Relaxed point defects in BeGeAsP (Cc)

Each is one defect in a periodic cell, named by the atoms that it adds and removes. Nearby atoms may have rearranged, and its site needn't be the most stable one. Unless it was free, the lattice is the bulk crystal's, which may come from another functional.

Ga in place of one Be atom (As12Be11GaGe12P12, charge +1), loosely relaxed in r2SCAN:
48
Lattice="3.7375 -7.4854 -5.3055 3.7471 -7.4854 5.305 -7.4846 -7.4854 0.0005" pbc="T T T"
As -0.052 -12.047 -3.983
P 0.143 -8.515 -3.985
P -3.576 -12.141 -3.893
As 3.68 -8.425 -3.894
Ge 1.971 -12.119 -2.652
Ge -1.735 -15.872 -2.629
Be -1.823 -12.239 -2.626
Be 1.835 -8.5 -2.628
Ge -1.773 -8.382 -2.65
Ge 1.934 -4.627 -2.635
As -1.918 -17.896 -1.333
As 1.787 -14.146 -1.347
P -1.726 -13.945 -1.312
As -1.922 -10.404 -1.338
P -5.47 -10.196 -1.309
P 2.015 -10.2 -1.316
As 1.822 -6.657 -1.34
P -1.697 -6.456 -1.324
Ga 0.013 -21.466 -0.001
Ge 0.105 -17.775 -0.012
Be 3.753 -17.719 -0.001
Ge -3.647 -14.074 0.001
Ge 3.787 -14.077 0.009
Be -0.001 -13.963 0.002
Ge 0.095 -10.331 -0.005
Be -3.732 -10.239 -0.002
Be 3.75 -10.23 -0.007
Ge -3.592 -6.585 0.02
Be 0.019 -6.501 -0.002
Ge 0.087 -2.879 -0.019
As -0.049 -15.777 1.319
P 0.159 -12.243 1.317
As -3.796 -12.055 1.319
As 3.679 -12.046 1.314
P -3.578 -8.522 1.322
P 3.897 -8.514 1.319
As -0.065 -8.317 1.309
P 0.149 -4.782 1.314
Be -1.859 -16.02 2.624
Be 1.88 -12.241 2.65
Ge -1.761 -12.092 2.626
Ge 1.959 -8.415 2.616
Be 1.873 -4.726 2.621
Be -1.856 -8.5 2.652
As -1.796 -14.156 3.885
P 1.907 -6.461 3.903
As 1.812 -10.407 3.961
P -1.707 -10.199 3.987

Ga in place of one Be atom (As12Be11GaGe12P12, charge +1), relaxed in HSE06:
48
Lattice="3.7375 -7.4854 -5.3055 3.7471 -7.4854 5.305 -7.4846 -7.4854 0.0005" pbc="T T T"
As -0.054 -12.044 -3.981
P 0.141 -8.517 -3.982
P -3.579 -12.126 -3.883
As 3.682 -8.442 -3.882
Ge 1.969 -12.121 -2.652
Ge -1.732 -15.874 -2.625
Be -1.821 -12.23 -2.62
Be 1.834 -8.503 -2.624
Ge -1.776 -8.387 -2.649
Ge 1.93 -4.632 -2.628
As -1.918 -17.896 -1.331
As 1.788 -14.145 -1.348
P -1.723 -13.943 -1.313
As -1.922 -10.4 -1.329
P -5.468 -10.195 -1.313
P 2.018 -10.205 -1.314
As 1.823 -6.662 -1.335
P -1.698 -6.459 -1.328
Ga 0.008 -21.463 -0.001
Ge 0.11 -17.772 -0.016
Be 3.753 -17.72 0
Ge -3.643 -14.073 0.001
Ge 3.783 -14.077 0.014
Be 0.001 -13.963 0
Ge 0.1 -10.33 -0.006
Be -3.734 -10.237 -0.001
Be 3.751 -10.233 -0.006
Ge -3.586 -6.583 0.023
Be 0.017 -6.504 -0.004
Ge 0.091 -2.884 -0.023
As -0.048 -15.776 1.315
P 0.16 -12.243 1.315
As -3.801 -12.052 1.317
As 3.676 -12.045 1.316
P -3.578 -8.52 1.322
P 3.898 -8.515 1.316
As -0.068 -8.316 1.308
P 0.144 -4.784 1.311
Be -1.855 -16.018 2.62
Ge -1.761 -12.09 2.621
Ge 1.958 -8.423 2.611
Be 1.87 -4.72 2.617
Be 1.879 -12.24 2.65
Be -1.855 -8.496 2.652
As -1.779 -14.154 3.875
P 1.89 -6.463 3.89
As 1.811 -10.41 3.962
P -1.704 -10.197 3.983

Ga in place of one Be atom (As12Be11GaGe12P12, atomic moments summing to 0.3 μB), loosely relaxed in HSE06:
48
Lattice="3.7375 -7.4854 -5.3055 3.7471 -7.4854 5.305 -7.4846 -7.4854 0.0005" pbc="T T T"
As -0.061 -12.028 -3.988
P 0.147 -8.522 -3.987
P -3.576 -12.132 -3.89
As 3.68 -8.431 -3.893
Ge -1.734 -15.886 -2.613
Be -1.825 -12.23 -2.628
Ge 1.968 -12.128 -2.644
Be 1.838 -8.501 -2.632
Ge -1.775 -8.391 -2.643
Ge 1.932 -4.631 -2.623
As -1.924 -17.917 -1.326
As 1.777 -14.162 -1.346
P -1.717 -13.931 -1.322
As -1.929 -10.418 -1.334
P -5.465 -10.181 -1.312
P 2.023 -10.19 -1.321
As 1.819 -6.675 -1.341
P -1.686 -6.446 -1.331
Ga 0.008 -21.461 0.003
Ge 0.115 -17.77 -0.012
Be 3.751 -17.713 -0.003
Ge -3.638 -14.072 0.001
Ge 3.789 -14.073 0.013
Be -0.007 -13.96 0.001
Ge 0.103 -10.33 -0.004
Be -3.736 -10.236 -0.006
Be 3.746 -10.228 -0.007
Ge -3.577 -6.585 0.026
Be 0.019 -6.503 -0.005
Ge 0.092 -2.886 -0.017
As -0.058 -15.761 1.317
P 0.16 -12.252 1.317
As -3.805 -12.039 1.311
As 3.671 -12.03 1.313
P -3.576 -8.533 1.32
P 3.9 -8.524 1.316
As -0.074 -8.306 1.305
P 0.151 -4.794 1.313
Be -1.859 -16.017 2.621
Be 1.879 -12.241 2.646
Ge -1.765 -12.097 2.635
Be -1.857 -8.496 2.648
Ge 1.956 -8.423 2.623
Be 1.875 -4.722 2.617
As -1.788 -14.17 3.886
P 1.906 -6.449 3.894
As 1.806 -10.425 3.962
P -1.697 -10.183 3.981

B in place of one Be atom (As32BBe31Ge32P32, charge +1), relaxed in r2SCAN:
128
Lattice="-14.9692 0 0.001 0 -14.9707 0 -7.4749 -7.4854 10.6111" pbc="T T T"
Ge -11.132 -14.075 0.027
Ge -3.622 -14.077 0.028
P -14.825 -12.359 1.24
As -7.533 -15.8 1.309
As -15.01 -15.721 1.259
P -7.331 -12.256 1.329
As -11.267 -12.046 1.317
As -3.801 -12.048 1.313
P -11.07 -8.511 1.33
P -3.59 -8.513 1.332
As -15.015 -8.342 1.314
As -7.534 -8.312 1.311
P -7.329 -4.772 1.331
P -14.817 -4.748 1.336
As -11.275 -4.572 1.313
As -3.793 -4.574 1.309
P -11.066 -1.035 1.334
P -3.594 -1.035 1.339
Ge -12.979 -15.851 2.647
Be -1.865 -15.939 2.638
Be -13.086 -12.258 2.619
Ge -16.748 -12.162 2.632
Be -16.828 -8.488 2.647
Be -9.34 -8.478 2.648
Ge -12.99 -8.391 2.648
Ge -5.514 -8.386 2.646
Be -13.082 -4.735 2.648
Be -5.6 -4.737 2.648
Ge -16.744 -4.645 2.65
Ge -9.251 -4.644 2.646
Be -9.333 -15.963 2.653
Ge -5.519 -15.87 2.656
Be -5.608 -12.222 2.654
Ge -9.245 -12.129 2.656
P -16.678 -17.683 3.966
P -9.199 -17.687 3.971
As -16.892 -14.152 3.985
As -9.406 -14.146 3.977
P -12.94 -13.939 3.979
P -5.458 -13.941 3.975
As -13.158 -10.415 3.96
As -5.665 -10.4 3.974
P -16.673 -10.215 3.959
P -9.197 -10.198 3.973
As -16.889 -6.666 3.975
As -9.41 -6.658 3.973
P -12.943 -6.46 3.974
P -5.455 -6.458 3.972
As -13.16 -2.914 3.97
As -5.668 -2.919 3.975
Ge -18.61 -17.819 5.298
Ge -11.115 -17.817 5.303
Be -14.958 -17.704 5.305
Be -7.472 -17.696 5.298
Ge -14.862 -14.079 5.309
Ge -7.379 -14.076 5.3
Be -18.702 -13.962 5.304
Be -11.207 -13.959 5.303
Ge -18.608 -10.341 5.3
Ge -11.118 -10.341 5.298
Be -14.952 -10.223 5.297
Be -7.469 -10.223 5.299
Ge -14.863 -6.595 5.3
Ge -7.379 -6.591 5.29
Be -18.698 -6.479 5.301
Be -11.209 -6.475 5.302
As -15.014 -19.546 6.619
As -7.533 -19.538 6.607
P -14.812 -16.002 6.64
P -7.326 -15.996 6.636
As -18.752 -15.799 6.618
As -11.275 -15.795 6.617
P -18.55 -12.259 6.637
P -11.069 -12.256 6.639
As -15.011 -12.054 6.617
As -7.53 -12.055 6.617
P -14.807 -8.515 6.636
P -7.322 -8.513 6.629
As -18.761 -8.307 6.626
As -11.261 -8.305 6.627
P -18.559 -4.781 6.648
P -11.059 -4.779 6.649
Be -20.563 -15.953 7.95
Ge -9.25 -15.86 7.946
Ge -20.475 -12.135 7.947
Be -16.825 -19.707 7.957
Be -9.304 -19.703 7.976
Ge -20.498 -19.595 7.957
Ge -12.988 -19.611 7.955
Be -13.08 -15.964 7.956
Ge -16.733 -15.869 7.958
Be -16.819 -12.223 7.955
Be -9.336 -12.227 7.951
Ge -12.991 -12.134 7.956
Be -13.073 -8.483 7.956
Be -5.622 -8.485 7.968
Ge -16.733 -8.395 7.953
Ge -9.219 -8.393 7.968
P -16.699 -21.433 9.275
As -16.886 -17.888 9.279
As -9.413 -17.878 9.272
P -20.415 -17.674 9.275
P -12.94 -17.685 9.28
As -20.628 -14.143 9.285
As -13.146 -14.148 9.282
P -16.677 -13.941 9.28
P -9.195 -13.942 9.282
As -16.884 -10.406 9.283
As -9.412 -10.406 9.281
P -20.414 -10.205 9.274
P -12.938 -10.204 9.278
As -13.115 -6.66 9.278
As -20.704 -6.648 9.338
P -9.093 -21.429 9.361
B -22.435 -21.454 10.603
Be -14.947 -21.449 10.608
Ge -22.347 -17.835 10.57
Ge -14.861 -17.818 10.607
Be -18.686 -17.699 10.605
Be -11.213 -17.697 10.605
Ge -18.598 -14.076 10.604
Ge -11.119 -14.08 10.604
Be -22.434 -13.96 10.606
Be -14.949 -13.962 10.607
Ge -22.343 -10.324 10.574
Ge -14.857 -10.338 10.607
Be -18.688 -10.226 10.606
Be -11.215 -10.222 10.61

B in place of one Be atom (As12BBe11Ge12P12, atomic moments summing to 0.4 μB), relaxed in HSE06:
48
Lattice="3.7375 -7.4854 -5.3055 3.7471 -7.4854 5.305 -7.4846 -7.4854 0.0005" pbc="T T T"
P -3.6 -12.359 -4.084
As 3.681 -8.21 -4.066
As -0.052 -12.036 -3.974
P 0.149 -8.513 -3.976
Ge -1.771 -15.836 -2.67
Be -1.871 -12.266 -2.692
Be 1.882 -8.468 -2.676
Ge 1.965 -4.681 -2.674
Ge 1.984 -12.123 -2.638
Ge -1.784 -8.384 -2.641
As -1.949 -17.873 -1.368
As -1.938 -10.424 -1.359
P -5.432 -10.219 -1.35
As 1.841 -14.148 -1.333
P -1.705 -13.925 -1.324
P 2.039 -10.177 -1.335
As 1.809 -6.677 -1.333
P -1.733 -6.449 -1.316
P 5.875 -13.926 -1.245
B 0.005 -21.449 -0.001
Ge 0.082 -17.793 -0.006
Be 3.752 -17.714 0.005
Ge -3.635 -14.07 -0.002
Ge 3.871 -14.068 0.02
Be 0.016 -13.969 0.005
Ge 0.104 -10.326 0.008
Be -3.728 -10.232 -0.008
Be 3.748 -10.227 -0.007
Ge -3.647 -6.58 0.028
Be -0.002 -6.488 0.011
Ge 0.128 -2.865 -0.008
P 0.14 -12.276 1.346
As -3.803 -12.038 1.317
As 3.674 -12.039 1.32
P -3.578 -8.516 1.323
P 3.905 -8.516 1.32
As -0.047 -8.28 1.348
P 0.176 -4.795 1.349
As -0.078 -15.757 1.352
Be -1.89 -15.979 2.677
Be 1.872 -12.243 2.654
Ge -1.797 -12.111 2.681
Be -1.852 -8.486 2.656
Ge 2.005 -8.395 2.684
Be 1.922 -4.752 2.678
As -2.01 -14.147 4.037
As 1.826 -10.428 3.976
P -1.712 -10.174 3.994

Se in place of one P atom (As12Be12Ge12P11Se, charge -1), loosely relaxed in r2SCAN:
48
Lattice="3.7375 -7.4854 -5.3055 3.7471 -7.4854 5.305 -7.4846 -7.4854 0.0005" pbc="T T T"
Se -3.664 -12.213 -3.956
As -0.011 -12.062 -3.996
P 0.16 -8.518 -3.984
As 3.673 -8.239 -3.962
Ge -1.763 -15.838 -2.67
Be -1.809 -12.236 -2.674
Be 1.889 -8.538 -2.67
Ge -1.767 -8.365 -2.661
Ge 2.008 -12.151 -2.634
Ge 0.974 -4.693 -1.895
As -1.915 -17.872 -1.366
As -1.911 -10.395 -1.35
As 1.828 -14.186 -1.348
P -1.694 -13.929 -1.322
P -5.44 -10.154 -1.296
P 2.044 -10.205 -1.334
As 1.865 -6.845 -1.266
P -1.696 -6.436 -1.33
Ge 0.136 -17.762 -0.058
Be 0.044 -21.458 -0.033
Be 3.769 -17.716 -0.007
Ge -3.619 -14.101 0
Ge 3.847 -14.07 0.001
Be 0.031 -13.967 -0.007
Ge 0.113 -10.329 -0.005
Be -3.727 -10.231 -0.004
Be 3.772 -10.222 -0.019
Ge -3.626 -6.602 -0.017
Be 0.038 -6.492 0.005
Ge 0.115 -2.771 0.014
As 3.65 -12.04 1.244
As -0.045 -15.778 1.311
P 0.138 -12.251 1.318
As -3.808 -12.063 1.306
P -3.574 -8.516 1.322
P 3.927 -8.528 1.333
As -0.074 -8.322 1.337
P 0.153 -4.745 1.308
Be -1.839 -15.998 2.648
Be 1.868 -12.22 2.608
Ge -1.783 -12.123 2.632
Ge 1.981 -8.369 2.64
Be 1.873 -4.747 2.634
Be -1.863 -8.515 2.653
As -1.901 -14.154 3.937
As 1.837 -10.377 3.957
P -1.684 -10.198 3.95
P 2.031 -6.444 3.973

Se in place of one P atom (As12Be12Ge12P11Se, atomic moments summing to 0.5 μB), loosely relaxed in r2SCAN:
48
Lattice="3.7375 -7.4854 -5.3055 3.7471 -7.4854 5.305 -7.4846 -7.4854 0.0005" pbc="T T T"
As -0.06 -12.043 -3.979
P 0.143 -8.523 -3.972
As 3.652 -8.305 -3.968
Se -3.629 -12.32 -3.938
Ge -1.786 -15.861 -2.662
Ge -1.788 -8.375 -2.652
Be -1.793 -12.254 -2.587
Ge 1.972 -12.121 -2.644
Be 1.858 -8.51 -2.644
Ge 1.816 -4.676 -2.527
As -1.933 -17.877 -1.358
As 1.806 -14.148 -1.342
P -1.717 -13.954 -1.296
As -1.928 -10.403 -1.334
P -5.472 -10.195 -1.299
P 2.017 -10.197 -1.307
As 1.799 -6.716 -1.288
P -1.73 -6.449 -1.315
Be -0.008 -21.562 -0.051
Ge 0.125 -17.673 -0.062
Be 3.75 -17.715 0.007
Ge -3.643 -14.074 0.024
Ge 3.831 -14.084 0.005
Be 0.014 -13.939 0.003
Ge 0.092 -10.318 0.018
Be -3.734 -10.242 0.009
Be 3.753 -10.222 -0.001
Ge -3.652 -6.59 0.007
Be -0.016 -6.482 0.013
Ge 0.082 -2.85 0.023
As -0.076 -15.719 1.336
P 0.147 -12.243 1.328
As -3.808 -12.048 1.333
As 3.651 -12.046 1.31
P -3.592 -8.518 1.322
P 3.894 -8.521 1.334
As -0.062 -8.29 1.32
P 0.154 -4.78 1.33
Be -1.862 -8.482 2.635
Be -1.871 -15.994 2.655
Be 1.86 -12.24 2.659
Ge -1.776 -12.114 2.66
Ge 1.961 -8.384 2.655
Be 1.876 -4.747 2.654
P -1.67 -10.163 3.948
As -1.926 -14.16 3.96
As 1.814 -10.411 3.967
P 2.011 -6.449 3.978

Se in place of one P atom (As32Be32Ge32P31Se, charge +1), relaxed in r2SCAN:
128
Lattice="-14.9692 0 0.001 0 -14.9707 0 -7.4749 -7.4854 10.6111" pbc="T T T"
Ge -11.12 -14.083 0.004
Be -7.48 -13.968 0.003
Ge -7.389 -10.332 0.009
Be -11.207 -10.216 0.006
Be -3.741 -10.207 0.001
Ge -11.127 -6.583 0
Be -7.477 -6.478 0.003
Ge -7.39 -2.852 0.003
Be -11.221 -2.739 0.003
Be -3.736 -2.74 0.001
As -15.013 -15.816 1.329
As -7.531 -15.802 1.318
P -7.332 -12.26 1.337
Se -14.836 -12.226 1.339
As -11.257 -12.056 1.315
As -3.813 -12.059 1.295
P -11.065 -8.51 1.334
P -3.592 -8.509 1.335
As -15.012 -8.292 1.341
As -7.532 -8.311 1.321
P -14.815 -4.773 1.339
P -7.331 -4.774 1.338
As -11.272 -4.57 1.322
As -3.792 -4.571 1.319
P -11.068 -1.033 1.338
P -3.592 -1.036 1.341
Ge -16.737 -4.647 2.649
Be -16.83 -15.983 2.652
Be -9.337 -15.965 2.655
Ge -12.983 -15.885 2.653
Ge -5.513 -15.874 2.654
Be -12.99 -12.222 2.719
Be -5.61 -12.221 2.661
Ge -9.24 -12.127 2.663
Be -9.338 -8.479 2.657
Be -1.868 -8.48 2.654
Ge -12.969 -8.38 2.659
Ge -5.509 -8.382 2.652
Be -13.082 -4.738 2.653
Be -5.601 -4.739 2.655
Ge -9.248 -4.642 2.654
Ge -16.874 -12.14 2.758
P -16.687 -17.696 3.982
P -9.201 -17.685 3.977
As -16.892 -14.186 4.013
As -9.407 -14.147 3.983
P -12.943 -13.961 3.988
P -5.462 -13.945 3.977
As -13.144 -10.393 3.994
As -5.668 -10.398 3.981
P -16.693 -10.187 4
P -9.201 -10.199 3.981
As -16.892 -6.663 3.984
As -9.407 -6.66 3.981
P -12.941 -6.455 3.982
P -5.461 -6.459 3.978
As -13.15 -2.924 3.986
As -5.668 -2.92 3.981
Ge -18.613 -17.82 5.304
Ge -11.122 -17.822 5.304
Be -14.958 -17.711 5.308
Be -7.475 -17.706 5.303
Ge -14.859 -14.078 5.332
Ge -7.383 -14.074 5.305
Be -11.208 -13.963 5.311
Be -3.748 -13.964 5.319
Ge -18.631 -10.326 5.326
Ge -11.116 -10.335 5.316
Be -14.954 -10.228 5.317
Be -7.474 -10.224 5.309
Ge -14.868 -6.596 5.306
Ge -7.384 -6.596 5.303
Be -18.703 -6.483 5.305
Be -11.211 -6.481 5.307
As -15.013 -19.546 6.623
As -7.53 -19.543 6.615
P -7.326 -15.999 6.638
As -18.749 -15.802 6.626
As -11.274 -15.801 6.619
P -18.555 -12.255 6.649
P -11.07 -12.259 6.646
As -15.011 -12.057 6.634
As -7.527 -12.057 6.625
P -14.811 -8.517 6.644
P -7.323 -8.517 6.641
As -18.755 -8.307 6.634
As -11.27 -8.314 6.624
P -18.55 -4.774 6.638
P -11.072 -4.773 6.642
P -14.808 -16.01 6.65
Be -9.334 -19.717 7.947
Ge -20.475 -19.616 7.939
Ge -9.249 -15.85 7.94
Ge -9.244 -8.395 7.948
Be -16.821 -19.709 7.959
Ge -12.99 -19.614 7.958
Be -13.075 -15.964 7.965
Be -20.562 -15.947 7.951
Ge -16.728 -15.868 7.965
Be -16.823 -12.221 7.965
Be -9.335 -12.221 7.959
Ge -20.477 -12.125 7.962
Ge -12.986 -12.126 7.966
Be -20.565 -8.484 7.962
Be -13.078 -8.487 7.96
Ge -16.728 -8.389 7.963
P -16.679 -21.428 9.283
P -9.207 -21.434 9.276
As -16.882 -17.89 9.286
As -9.426 -17.886 9.26
P -20.392 -17.678 9.263
P -12.942 -17.688 9.285
As -20.627 -14.14 9.291
As -13.146 -14.145 9.289
P -16.679 -13.94 9.286
P -9.199 -13.94 9.284
As -16.889 -10.404 9.291
As -9.405 -10.403 9.287
P -20.425 -10.2 9.288
P -12.94 -10.201 9.289
As -20.615 -6.656 9.281
As -13.152 -6.664 9.283
Ge -22.35 -17.681 10.503
Ge -11.129 -21.584 10.607
Be -7.469 -21.538 10.557
Ge -11.123 -14.071 10.61
Be -22.437 -13.954 10.607
Ge -22.35 -10.343 10.607

Se in place of one P atom (As12Be12Ge12P11Se, charge +1), relaxed in HSE06:
48
Lattice="3.7375 -7.4854 -5.3055 3.7471 -7.4854 5.305 -7.4846 -7.4854 0.0005" pbc="T T T"
Se -3.623 -12.229 -3.974
As -0.052 -12.056 -3.982
P 0.142 -8.515 -3.972
As 3.665 -8.316 -3.971
Ge -1.783 -15.865 -2.658
Be -1.785 -12.229 -2.591
Ge 1.968 -12.128 -2.641
Be 1.861 -8.504 -2.649
Ge -1.77 -8.384 -2.638
Ge 1.826 -4.645 -2.549
As -1.952 -17.891 -1.347
As 1.809 -14.148 -1.328
P -1.723 -13.954 -1.31
As -1.927 -10.395 -1.315
P -5.471 -10.182 -1.297
P 2.017 -10.201 -1.317
As 1.813 -6.693 -1.307
P -1.722 -6.455 -1.318
Be -0.003 -21.54 -0.05
Ge 0.094 -17.681 -0.087
Be 3.748 -17.719 0.014
Ge -3.639 -14.069 0.017
Ge 3.836 -14.087 0
Be 0.005 -13.967 0.009
Ge 0.103 -10.328 0.009
Be -3.737 -10.235 0.016
Be 3.74 -10.22 0.008
Ge -3.638 -6.593 0.003
Be -0.009 -6.494 0.017
Ge 0.08 -2.848 0.011
P 0.145 -12.25 1.33
As 3.652 -12.053 1.307
As -3.81 -12.048 1.329
P -3.595 -8.511 1.332
P 3.886 -8.51 1.332
As -0.064 -8.31 1.33
P 0.146 -4.769 1.333
As -0.064 -15.769 1.355
Ge -1.781 -12.132 2.648
Be 1.875 -4.756 2.649
Be -1.88 -15.981 2.656
Be 1.862 -12.237 2.662
Be -1.866 -8.486 2.653
Ge 1.961 -8.392 2.657
As -1.914 -14.148 3.971
As 1.81 -10.406 3.975
P -1.695 -10.201 3.973
P 2.01 -6.46 3.976

Se in place of one P atom (As12Be12Ge12P11Se, atomic moments summing to 0.5 μB), relaxed in HSE06:
48
Lattice="3.7375 -7.4854 -5.3055 3.7471 -7.4854 5.305 -7.4846 -7.4854 0.0005" pbc="T T T"
As -0.07 -12.044 -3.979
P 0.14 -8.517 -3.973
As 3.658 -8.314 -3.97
Se -3.647 -12.338 -3.92
Ge -1.783 -15.867 -2.657
Ge -1.792 -8.374 -2.652
Be -1.807 -12.264 -2.586
Ge 1.966 -12.121 -2.644
Be 1.861 -8.505 -2.644
Ge 1.824 -4.698 -2.527
As -1.928 -17.875 -1.357
As 1.805 -14.146 -1.343
P -1.713 -13.96 -1.294
As -1.928 -10.403 -1.337
P -5.472 -10.205 -1.308
P 2.017 -10.199 -1.309
As 1.794 -6.721 -1.27
P -1.731 -6.45 -1.316
Ge 0.14 -17.667 -0.068
Be -0.009 -21.566 -0.041
Be 3.749 -17.714 0.002
Ge -3.636 -14.072 0.028
Ge 3.831 -14.083 0.001
Be 0.016 -13.934 0.007
Ge 0.093 -10.313 0.015
Be -3.735 -10.241 0.006
Be 3.757 -10.224 -0.001
Ge -3.652 -6.585 0.005
Be -0.017 -6.479 0.017
Ge 0.087 -2.856 0.02
As -0.075 -15.707 1.335
P 0.145 -12.235 1.327
As 3.656 -12.053 1.31
As -3.809 -12.046 1.333
P -3.596 -8.511 1.317
P 3.891 -8.517 1.336
As -0.064 -8.286 1.317
P 0.15 -4.778 1.332
Be -1.861 -8.478 2.627
Be -1.868 -15.985 2.655
Be 1.862 -12.236 2.657
Ge -1.777 -12.111 2.658
Ge 1.959 -8.388 2.655
Be 1.876 -4.747 2.658
P -1.659 -10.156 3.928
As -1.927 -14.15 3.966
As 1.817 -10.41 3.971
P 2.012 -6.455 3.98

Se in place of one P atom (As12Be12Ge12P11Se, charge -1), relaxed in HSE06:
48
Lattice="3.7375 -7.4854 -5.3055 3.7471 -7.4854 5.305 -7.4846 -7.4854 0.0005" pbc="T T T"
As -0.013 -12.059 -3.993
P 0.159 -8.518 -3.984
As 3.67 -8.235 -3.963
Se -3.679 -12.214 -3.946
Ge -1.768 -15.845 -2.668
Be -1.815 -12.233 -2.681
Be 1.889 -8.533 -2.667
Ge -1.764 -8.372 -2.654
Ge 2.012 -12.152 -2.645
Ge 0.957 -4.683 -1.886
As -1.913 -17.877 -1.36
As 1.827 -14.18 -1.348
P -1.694 -13.928 -1.331
As -1.914 -10.402 -1.349
P 2.042 -10.209 -1.339
P -5.435 -10.146 -1.302
As 1.862 -6.841 -1.264
P -1.694 -6.436 -1.334
Ge 0.141 -17.772 -0.055
Be 0.048 -21.449 -0.028
Be 3.771 -17.716 -0.008
Ge -3.612 -14.099 -0.001
Ge 3.851 -14.072 -0.002
Be 0.027 -13.975 -0.009
Ge 0.115 -10.33 -0.005
Be -3.729 -10.228 -0.004
Be 3.768 -10.22 -0.02
Ge -3.622 -6.599 -0.019
Be 0.037 -6.5 0.008
Ge 0.123 -2.776 0.016
As 3.646 -12.038 1.238
As -0.041 -15.785 1.311
P 0.137 -12.255 1.315
As -3.807 -12.06 1.304
P -3.579 -8.513 1.323
P 3.921 -8.526 1.334
As -0.077 -8.326 1.339
P 0.162 -4.749 1.307
Be -1.837 -15.99 2.643
Be 1.868 -12.216 2.606
Ge -1.782 -12.127 2.631
Ge 1.978 -8.371 2.644
Be 1.878 -4.747 2.636
Be -1.865 -8.509 2.654
As -1.9 -14.155 3.939
P -1.683 -10.197 3.949
As 1.843 -10.378 3.963
P 2.037 -6.445 3.976

S in place of one P atom (As12Be12Ge12P11S, charge -1), loosely relaxed in r2SCAN:
48
Lattice="3.7375 -7.4854 -5.3055 3.7471 -7.4854 5.305 -7.4846 -7.4854 0.0005" pbc="T T T"
As 0.01 -12.042 -3.97
P 0.155 -8.497 -3.974
As 3.651 -8.243 -3.939
Be -1.799 -12.223 -2.681
Ge -1.768 -8.372 -2.653
Ge 2.066 -4.641 -2.71
Ge -1.788 -15.864 -2.643
Ge 2.012 -12.121 -2.639
Be 1.849 -8.463 -2.6
As -1.918 -17.898 -1.301
As 1.829 -14.153 -1.34
P -1.756 -13.928 -1.331
P 5.768 -13.923 -1.293
As -1.954 -10.401 -1.349
P -5.528 -10.214 -1.283
P 2.027 -10.196 -1.312
As 1.737 -6.651 -1.294
P -1.734 -6.461 -1.299
Be 0.1 -21.486 -0.075
Ge 0.209 -17.779 -0.114
Be 3.765 -17.698 0
Ge -3.706 -14.08 -0.018
Be -0.007 -13.994 -0.021
Ge 3.827 -14.022 0.044
Ge 0.09 -10.335 -0.004
Be 3.724 -10.261 0.047
Be -3.784 -10.226 -0.003
Ge -3.658 -6.593 0.002
Be -0.002 -6.477 0.038
Ge 0.097 -2.793 0.037
S 0.754 -19.733 0.887
As -0.046 -15.848 1.304
P 0.135 -12.275 1.314
As -3.808 -12.054 1.316
P -3.598 -8.514 1.333
P 3.893 -8.509 1.326
As -0.051 -8.304 1.32
P 0.175 -4.744 1.343
As 3.624 -12.037 1.401
Be -1.85 -16.068 2.628
Ge -1.773 -12.14 2.626
Be -1.845 -8.467 2.615
Be 1.822 -12.25 2.664
Ge 1.976 -8.37 2.667
Be 1.897 -4.745 2.663
As -1.867 -14.227 3.871
P -1.636 -10.168 3.896
As 1.829 -10.391 3.983

S in place of one P atom (As12Be12Ge12P11S, atomic moments summing to 0.5 μB), loosely relaxed in r2SCAN:
48
Lattice="3.7375 -7.4854 -5.3055 3.7471 -7.4854 5.305 -7.4846 -7.4854 0.0005" pbc="T T T"
As -0.082 -12.054 -3.995
P 0.147 -8.518 -3.986
As 3.676 -8.324 -3.981
S -3.65 -12.394 -3.871
Ge -1.773 -15.871 -2.665
Ge 1.959 -12.115 -2.661
Be 1.871 -8.519 -2.657
Ge -1.789 -8.365 -2.67
Be -1.877 -12.283 -2.641
Ge 1.898 -4.711 -2.561
As -1.895 -17.87 -1.351
As 1.816 -14.139 -1.354
As -1.93 -10.404 -1.363
P -1.714 -13.957 -1.311
P -5.446 -10.213 -1.331
P 2.032 -10.206 -1.314
As 1.813 -6.721 -1.292
P -1.717 -6.45 -1.326
Be 0.002 -21.494 0.029
Ge 0.166 -17.732 -0.032
Be 3.759 -17.718 -0.013
Ge -3.63 -14.081 0.018
Ge 3.839 -14.081 -0.01
Be 0.022 -13.923 -0.01
Ge 0.096 -10.318 -0.009
Be -3.722 -10.243 -0.003
Be 3.778 -10.23 -0.01
Ge -3.644 -6.589 -0.012
Be -0.002 -6.47 0.005
Ge 0.104 -2.856 -0.004
As -0.067 -15.712 1.311
P 0.16 -12.232 1.318
As -3.791 -12.053 1.326
As 3.702 -12.057 1.311
P -3.585 -8.512 1.309
P 3.912 -8.523 1.331
As -0.042 -8.29 1.303
P 0.157 -4.772 1.325
Be 1.885 -12.235 2.646
Be -1.847 -8.473 2.614
Ge 1.981 -8.374 2.648
Be -1.851 -15.972 2.655
Ge -1.761 -12.103 2.655
Be 1.886 -4.741 2.656
P -1.65 -10.149 3.919
As -1.935 -14.132 3.981
As 1.833 -10.402 3.959
P 2.03 -6.445 3.989
